Relaxed structures from a DFT study of the aqueous cleavage of the Si-Si bond of Si(OH)F-Si on an edge of a ten-atom cage cut from silicon and capped with H, as on a (100) face (a cluster model of silicon) by water; 3 further explicit waters

They can include metastable forms and fragments. Learned potentials proposed many of the starting structures.

The reactants' complex (1 F, 23 H, 5 O and 10 Si atoms, singlet), relaxed in B3LYP-D4 in a continuum of water:
39
pbc="F F F"
O -1.603 1.95 -0.643
Si -0.05 1.614 -1.048
F 0.412 2.725 -2.169
Si 1.332 1.901 0.83
Si 3.557 1.656 0.119
Si 3.857 -0.461 -0.853
Si 3.345 -2.121 0.727
Si 1.113 -1.894 1.42
Si 0.847 0.223 2.398
Si -0.293 -2.143 -0.443
Si 0.201 -0.502 -2.046
Si 2.443 -0.715 -2.711
O -4.449 -1.057 -0.379
O -3.383 -0.463 2.067
O -2.709 2.186 1.86
O -3.542 0.893 -2.013
H -3.915 0.174 -1.434
H 1.11 3.252 1.42
H 4.473 1.801 1.284
H 3.893 2.72 -0.867
H 5.276 -0.606 -1.29
H 3.555 -3.467 0.126
H 4.252 -1.996 1.902
H 0.788 -2.946 2.427
H 1.787 0.35 3.547
H -0.537 0.383 2.917
H -1.717 -2.047 -0.031
H -0.076 -3.49 -1.041
H -0.708 -0.624 -3.221
H 2.663 -2.056 -3.321
H 2.762 0.315 -3.738
H -4.053 -1.899 -0.654
H -4.049 -0.87 0.51
H -3.115 0.49 2.041
H -2.553 -0.949 2.187
H -2.015 2.421 2.494
H -2.365 1.572 -1.192
H -2.259 2.173 0.983
H -4.276 1.508 -2.166

The products' complex (1 F, 23 H, 5 O and 10 Si atoms, singlet), relaxed in B3LYP-D4 in a continuum of water:
39
pbc="F F F"
O -2.097 -1.864 1.482
Si -2.226 -0.318 1.972
F -3.326 -0.292 3.18
Si -0.185 0.446 2.817
Si 1.354 -1.301 2.55
Si 1.672 -1.839 0.275
Si 0.362 -0.544 -1.18
Si 0.716 1.733 -0.735
Si 0.396 2.315 1.529
Si 2.957 2.191 -1.263
Si 4.332 0.892 0.13
Si 3.918 -1.39 -0.239
O -2.451 1.022 -3.445
O -3.919 -0.097 -1.452
O -2.772 0.696 0.823
O -3.409 -2.679 -0.682
H -2.606 -2.205 0.689
H -0.324 0.815 4.255
H 2.667 -0.921 3.142
H 0.863 -2.502 3.28
H 1.377 -3.285 0.066
H 0.806 -0.815 -2.577
H -1.073 -0.901 -1.086
H -0.191 2.554 -1.59
H 1.651 2.927 2.046
H -0.68 3.339 1.633
H 3.248 3.639 -1.068
H 3.241 1.852 -2.685
H 4.003 1.209 1.547
H 4.203 -1.714 -1.665
H 4.817 -2.22 0.61
H -1.838 0.395 -3.86
H -1.879 1.71 -3.07
H -4.837 0.186 -1.583
H -3.4 0.295 -2.203
H -4.243 -3.132 -0.482
H 5.77 1.215 -0.09
H -3.229 0.391 -0.009
H -3.67 -1.804 -1.058

An intermediate (1 F, 23 H, 5 O and 10 Si atoms, singlet), relaxed in B3LYP-D4 in a continuum of water:
39
pbc="F F F"
O 0.882 2.521 1.505
Si 0.82 0.997 0.765
F 2.54 0.817 0.881
Si 0.794 0.707 -1.574
Si 2.535 -0.784 -2.079
Si 2.236 -2.789 -0.889
Si 0.202 -3.747 -1.569
Si -1.568 -2.285 -1.072
Si -1.208 -0.298 -2.271
Si -1.616 -1.971 1.256
Si 0.394 -0.989 1.963
Si 2.135 -2.472 1.438
O -1.165 1.316 0.695
O -2.239 1.499 3.121
O 0.192 4.759 0.029
O -1.978 3.351 -0.776
H 1.775 2.734 1.821
H 1 1.994 -2.303
H 2.538 -1.116 -3.533
H 3.863 -0.189 -1.761
H 3.349 -3.73 -1.215
H -0.002 -5.049 -0.872
H 0.234 -4.022 -3.034
H -2.852 -2.907 -1.517
H -2.368 0.622 -2.117
H -1.123 -0.655 -3.718
H -1.782 -3.313 1.888
H -2.795 -1.153 1.651
H 0.36 -0.758 3.438
H 1.9 -3.805 2.066
H 3.44 -1.97 1.95
H -1.959 3.14 -1.722
H -1.6 1.425 1.588
H -2.959 0.855 3.216
H -1.493 2.076 0.123
H 0.884 4.882 -0.639
H 0.492 3.989 0.569
H -2.645 2.358 3.321
H -1.212 3.96 -0.622

An intermediate (1 F, 23 H, 5 O and 10 Si atoms, singlet), relaxed in B3LYP-D4 in a continuum of water:
39
pbc="F F F"
O 1.489 -0.673 3.479
Si 0.824 -1.336 2.122
F 0.82 -2.947 2.347
Si -1.355 -0.599 1.735
Si -1.252 1.553 0.782
Si -1.587 1.662 -1.54
Si -3.473 0.357 -2.034
Si -2.931 -1.897 -1.672
Si -2.691 -2.199 0.641
Si -0.966 -2.482 -2.819
Si 0.893 -1.264 -2.044
Si 0.225 0.858 -2.803
O 2.488 2.99 -0.341
O 3.277 1.453 3.484
O 1.918 -0.998 0.955
O 3.534 1.053 0.984
H 1.012 -0.752 4.321
H -1.908 -0.441 3.115
H 0.051 2.162 1.174
H -2.32 2.36 1.439
H -1.888 3.094 -1.849
H -3.866 0.561 -3.458
H -4.639 0.76 -1.194
H -4.085 -2.751 -2.09
H -4.036 -2.116 1.282
H -2.145 -3.55 0.952
H -0.799 -3.953 -2.597
H -1.296 -2.354 -4.276
H 1.869 -1.616 -3.154
H -0.192 1.016 -4.235
H 1.322 1.872 -2.644
H 2.109 2.66 -1.176
H 1.727 3.346 0.148
H 2.66 0.698 3.629
H 4.069 1.247 4.006
H 2.926 0.247 0.911
H 1.599 -1.139 -0.024
H 3.513 1.297 1.988
H 3.103 1.82 0.455
